Relaxed structures: P63mc MoN(10-10) on Fm-3m Ir(100)

2 cells of MoN(10-10) on 9 of Ir(100), with [1-21-3] along [011]; the film is strained by +2.0% and +0.3% in the plane and −0.4% along its normal. The learned potential PET-MAD placed the film on the substrate, for up to three pairs of terminations. DFT then relaxed up to 6 Å on each side of the interface, with the rest of the substrate held and the rest of the film rigid, and the same atoms of each slab alone.

The strained slab of P63mc MoN(10-10) alone (48 Mo and 48 N atoms), relaxed in r2SCAN+rVV10:
96
Lattice="8.1302 0 0 0 8.1302 0 0 0 26.88" pbc="T T F"
N 6.116 0.657 6.675
N 4.074 2.682 6.675
N 2.051 4.722 6.675
N 0.009 6.747 6.675
Mo 5.984 2.648 7.419
Mo 2.08 2.811 7.422
Mo 1.919 6.713 7.418
Mo 6.146 6.877 7.422
Mo 8.098 0.599 7.459
Mo 4.132 0.697 7.458
Mo 4.033 4.663 7.459
Mo 0.067 4.761 7.458
N 2.055 0.68 7.85
N 6.12 4.745 7.85
N 8.116 2.676 7.854
N 4.05 6.741 7.854
N 5.149 1.676 8.997
N 3.056 3.648 8.999
N 1.083 5.741 8.997
N 7.121 7.713 8.999
Mo 3.104 1.61 9.725
Mo 7.18 1.624 9.731
Mo 0.998 3.697 9.694
Mo 5.096 3.727 9.697
Mo 3.115 5.689 9.731
Mo 7.17 5.675 9.725
Mo 1.031 7.792 9.697
Mo 5.062 7.763 9.694
N 1.115 1.709 10.554
N 7.092 3.623 10.556
N 5.18 5.774 10.554
N 3.027 7.688 10.556
N 6.068 0.602 11.378
N 4.123 2.721 11.376
N 2.003 4.667 11.378
N 0.058 6.786 11.376
Mo 3.979 0.689 12.103
Mo 8.12 0.734 12.087
Mo 4.055 4.8 12.087
Mo 8.044 4.754 12.103
Mo 2.143 2.649 12.325
Mo 6.139 2.596 12.32
Mo 2.074 6.661 12.32
Mo 6.208 6.714 12.325
N 2.002 0.615 13.023
N 0.047 2.716 13.019
N 6.067 4.68 13.023
N 4.112 6.781 13.019
N 5.021 1.57 13.862
N 3.179 3.787 13.863
N 0.955 5.635 13.862
N 7.244 7.852 13.863
Mo 2.973 1.758 14.659
Mo 7.053 1.782 14.662
Mo 1.157 3.606 14.691
Mo 5.199 3.591 14.701
Mo 2.988 5.847 14.662
Mo 7.038 5.823 14.659
Mo 1.134 7.656 14.701
Mo 5.222 7.671 14.691
N 0.962 1.59 15.509
N 7.218 3.784 15.506
N 5.027 5.655 15.509
N 3.153 7.849 15.506
N 6.158 0.678 16.34
N 4.059 2.646 16.343
N 2.093 4.744 16.34
N 8.124 6.711 16.343
Mo 2.021 2.737 17.133
Mo 6.074 2.722 17.125
Mo 2.009 6.787 17.125
Mo 6.086 6.802 17.133
Mo 0.038 0.572 17.21
Mo 4.17 0.642 17.213
Mo 4.103 4.637 17.21
Mo 0.105 4.707 17.213
N 2.089 0.679 17.911
N 8.125 2.65 17.912
N 6.154 4.744 17.911
N 4.06 6.715 17.912
N 5.144 1.679 19.012
N 3.066 3.664 19.023
N 1.079 5.745 19.012
N 7.131 7.729 19.023
Mo 3.059 1.532 19.471
Mo 7.28 1.69 19.473
Mo 0.953 3.665 19.45
Mo 5.149 3.794 19.451
Mo 7.125 5.597 19.471
Mo 3.215 5.755 19.473
Mo 5.018 7.73 19.45
Mo 1.084 7.859 19.451
N 1.082 1.681 20.206
N 7.125 3.655 20.206
N 5.147 5.746 20.206
N 3.06 7.72 20.206

The interface (63 Ir, 48 Mo and 48 N atoms), relaxed in r2SCAN+rVV10:
159
Lattice="8.1302 0 0 0 8.1302 0 0 0 40.32" pbc="T T F"
Ir 0.005 2.704 6.805
Ir 2.715 2.704 6.805
Ir 5.425 2.704 6.805
Ir 0.005 5.414 6.805
Ir 2.715 5.414 6.805
Ir 5.425 5.414 6.805
Ir 0.005 8.124 6.805
Ir 2.715 8.124 6.805
Ir 5.425 8.124 6.805
Ir 1.358 1.351 8.629
Ir 4.068 1.351 8.629
Ir 6.778 1.351 8.629
Ir 1.358 4.062 8.629
Ir 4.068 4.062 8.629
Ir 6.778 4.062 8.629
Ir 1.358 6.772 8.629
Ir 4.068 6.772 8.629
Ir 6.778 6.772 8.629
Ir 0.001 2.709 10.557
Ir 2.711 2.709 10.557
Ir 5.421 2.709 10.557
Ir 0.001 5.419 10.557
Ir 2.711 5.419 10.557
Ir 5.421 5.419 10.557
Ir 0.001 8.129 10.557
Ir 2.711 8.129 10.557
Ir 5.421 8.129 10.557
Ir 1.355 1.355 12.489
Ir 4.065 1.355 12.489
Ir 6.775 1.355 12.489
Ir 1.355 4.065 12.489
Ir 4.065 4.065 12.489
Ir 6.775 4.065 12.489
Ir 1.355 6.775 12.489
Ir 4.065 6.775 12.489
Ir 6.775 6.775 12.489
Ir 2.712 0.002 14.426
Ir 5.423 0.001 14.437
Ir 2.707 2.712 14.424
Ir 5.414 2.707 14.418
Ir 8.118 2.698 14.406
Ir 0.003 5.417 14.424
Ir 2.728 5.437 14.41
Ir 5.423 5.422 14.426
Ir 8.128 8.123 14.417
Ir 6.763 1.342 16.346
Ir 1.332 1.368 16.315
Ir 4.049 1.375 16.349
Ir 6.79 4.042 16.314
Ir 4.052 4.079 16.323
Ir 1.37 6.762 16.324
Ir 6.797 6.759 16.35
Ir 1.359 4.068 16.352
Ir 4.083 6.795 16.359
Ir 2.73 0.08 18.181
Ir 5.348 2.678 18.206
Ir 8.094 2.676 18.243
Ir 5.5 5.441 18.178
Ir 8.093 8.058 18.207
Ir 2.67 2.742 18.253
Ir 0.034 5.379 18.251
Ir 2.744 5.449 18.301
Ir 5.407 8.122 18.476
N 5.396 4.011 19.881
N 1.314 8.103 19.877
N 3.426 6.129 20.042
N 7.574 2.15 20.063
Mo 3.309 4.144 20.637
Mo 1.443 6.025 20.649
Mo 3.401 0.029 20.674
Mo 7.351 0.14 20.696
Mo 1.481 1.929 20.716
Mo 5.563 1.94 20.714
Mo 7.354 4.198 20.697
Mo 5.449 6.097 20.683
N 1.295 4.005 21.319
N 3.496 2.089 21.395
N 7.509 6.204 21.398
N 5.394 8.098 21.547
N 0.345 0.986 22.307
N 6.475 3.066 22.305
N 4.418 5.048 22.267
N 2.404 7.138 22.266
Mo 2.391 1.025 22.997
Mo 2.367 5.106 22.956
Mo 6.426 5.122 22.997
Mo 6.455 1.054 23.126
Mo 0.401 3.028 23.094
Mo 4.474 2.999 23.155
Mo 0.366 7.104 23.162
Mo 4.453 7.095 23.19
N 4.401 0.984 23.928
N 2.426 3.073 23.881
N 0.346 5.053 23.887
N 6.48 7.128 23.925
N 1.479 0.066 24.732
N 7.448 1.981 24.743
N 5.529 4.142 24.731
N 3.322 5.988 24.731
Mo 1.303 2.14 25.529
Mo 5.354 2.116 25.526
Mo 1.288 6.181 25.526
Mo 5.368 6.205 25.529
Mo 7.579 3.95 25.568
Mo 3.537 3.965 25.558
Mo 3.514 8.015 25.568
Mo 7.602 8.03 25.558
N 5.543 0.096 26.358
N 3.322 1.944 26.368
N 1.478 4.161 26.358
N 7.387 6.009 26.368
N 0.402 1.042 27.202
N 6.421 2.987 27.209
N 4.467 5.107 27.202
N 2.356 7.053 27.209
Mo 0.338 3.126 27.897
Mo 4.327 3.08 27.913
Mo 0.262 7.145 27.913
Mo 4.403 7.191 27.897
Mo 2.422 0.922 28.13
Mo 6.556 0.975 28.135
Mo 2.491 5.04 28.135
Mo 6.487 4.987 28.13
N 4.465 1.047 28.846
N 2.353 2.998 28.849
N 0.4 5.112 28.846
N 6.419 7.064 28.849
N 7.56 2.083 29.684
N 5.388 3.977 29.688
N 3.495 6.148 29.684
N 1.323 8.041 29.688
Mo 3.341 0.039 30.485
Mo 7.433 0.065 30.489
Mo 1.432 1.918 30.514
Mo 5.55 1.974 30.513
Mo 3.368 4.13 30.489
Mo 7.407 4.104 30.485
Mo 1.485 6.039 30.513
Mo 5.497 5.983 30.514
N 3.476 2.071 31.257
N 1.332 3.991 31.258
N 7.542 6.136 31.257
N 5.397 8.056 31.258
N 0.367 0.973 32.387
N 6.497 3.039 32.379
N 4.432 5.038 32.387
N 2.432 7.104 32.379
Mo 6.407 0.968 32.764
Mo 2.442 1.061 32.759
Mo 4.388 2.894 32.85
Mo 2.341 5.033 32.764
Mo 6.507 5.126 32.759
Mo 0.323 6.959 32.85
Mo 0.514 3.089 32.851
Mo 4.579 7.154 32.851
N 2.438 3.034 33.548
N 6.503 7.099 33.548
N 4.434 0.964 33.551
N 0.369 5.029 33.551

The strained slab of P63mc MoN(10-10) alone (48 Mo and 48 N atoms), relaxed in r2SCAN+rVV10:
96
Lattice="8.1302 0 0 0 8.1302 0 0 0 26.88" pbc="T T F"
N 7.489 2.004 6.676
N 5.456 4.037 6.676
N 3.424 6.069 6.676
N 1.391 8.102 6.676
Mo 7.52 0.079 7.442
Mo 7.383 4.007 7.441
Mo 3.455 4.144 7.442
Mo 3.318 8.072 7.441
Mo 1.359 1.916 7.451
Mo 5.547 2.037 7.45
Mo 5.425 5.981 7.451
Mo 1.482 6.102 7.45
N 3.443 2.026 7.846
N 1.369 4.019 7.846
N 7.508 6.091 7.846
N 5.434 8.084 7.846
N 0.374 0.973 8.999
N 6.489 3.022 8.998
N 4.439 5.038 8.999
N 2.424 7.087 8.998
Mo 2.418 1.007 9.67
Mo 6.454 0.981 9.676
Mo 2.389 5.046 9.676
Mo 6.483 5.072 9.67
Mo 0.397 3.01 9.755
Mo 4.452 2.999 9.756
Mo 0.387 7.064 9.756
Mo 4.462 7.075 9.755
N 4.43 0.961 10.557
N 2.432 3.027 10.555
N 0.365 5.026 10.557
N 6.497 7.093 10.555
N 1.478 0.048 11.37
N 7.419 1.923 11.368
N 5.543 4.113 11.37
N 3.353 5.988 11.368
Mo 1.306 2.116 12.186
Mo 5.357 2.092 12.183
Mo 3.54 3.94 12.215
Mo 7.582 3.925 12.225
Mo 1.292 6.157 12.183
Mo 5.371 6.181 12.186
Mo 3.518 7.99 12.225
Mo 7.605 8.005 12.215
N 5.546 0.071 13.015
N 3.325 1.919 13.025
N 1.481 4.136 13.015
N 7.39 5.984 13.025
N 0.405 1.017 13.86
N 6.424 2.963 13.866
N 4.47 5.082 13.86
N 2.359 7.028 13.866
Mo 0.341 3.101 14.554
Mo 4.33 3.055 14.57
Mo 0.265 7.12 14.57
Mo 4.406 7.166 14.554
Mo 2.425 0.897 14.787
Mo 6.559 0.95 14.792
Mo 2.494 5.015 14.792
Mo 6.49 4.962 14.787
N 4.468 1.022 15.503
N 2.357 2.974 15.507
N 0.403 5.087 15.503
N 6.422 7.039 15.507
N 7.563 2.058 16.341
N 5.391 3.952 16.345
N 3.498 6.123 16.341
N 1.326 8.017 16.345
Mo 3.345 0.014 17.142
Mo 7.436 0.04 17.146
Mo 3.371 4.105 17.146
Mo 7.41 4.079 17.142
Mo 1.435 1.893 17.171
Mo 5.553 1.949 17.17
Mo 1.488 6.014 17.17
Mo 5.501 5.959 17.171
N 3.479 2.046 17.914
N 1.335 3.966 17.915
N 7.545 6.111 17.914
N 5.401 8.031 17.915
N 0.37 0.949 19.044
N 6.5 3.014 19.036
N 4.435 5.014 19.044
N 2.435 7.079 19.036
Mo 6.41 0.943 19.421
Mo 2.445 1.036 19.416
Mo 2.345 5.008 19.421
Mo 6.51 5.101 19.416
Mo 4.391 2.869 19.507
Mo 0.517 3.064 19.508
Mo 0.326 6.934 19.507
Mo 4.582 7.13 19.508
N 4.437 0.94 20.208
N 2.441 3.009 20.205
N 0.372 5.005 20.208
N 6.506 7.074 20.205
